Relaxed surfaces of Na2CuTaSe4 (C2/c)

Miller indices refer to the conventional cell with roughly a = 13.0 Å, b = 5.7 Å, c = 13.3 Å, beta = 119.2°. A slab's termination, or an adsorbate's site, needn't be the most stable one. Unless it was free, the lattice is the bulk crystal's, which may come from another functional.

A (001) slab (2 Cu, 4 Na, 8 Se and 2 Ta atoms), relaxed in r2SCAN:
16
Lattice="5.6821 0 0 2.8411 6.4491 0 0 0 24.1595" pbc="T T F"
Se 5.573 3.836 7.545
Se 5.499 0.123 8.05
Na 2.522 1.446 8.001
Cu 4.126 4.916 9.163
Ta 6.969 4.913 9.157
Se 2.668 3.28 10.261
Na 5.373 1.882 10.499
Se 5.57 6.027 10.782
Se 5.794 1.36 13.378
Na 5.991 5.506 13.66
Se 3.014 4.108 13.898
Cu 1.556 2.471 14.997
Ta 4.396 2.474 15.002
Se 3.024 0.815 16.11
Na 3.16 5.941 16.159
Se 5.791 3.551 16.615
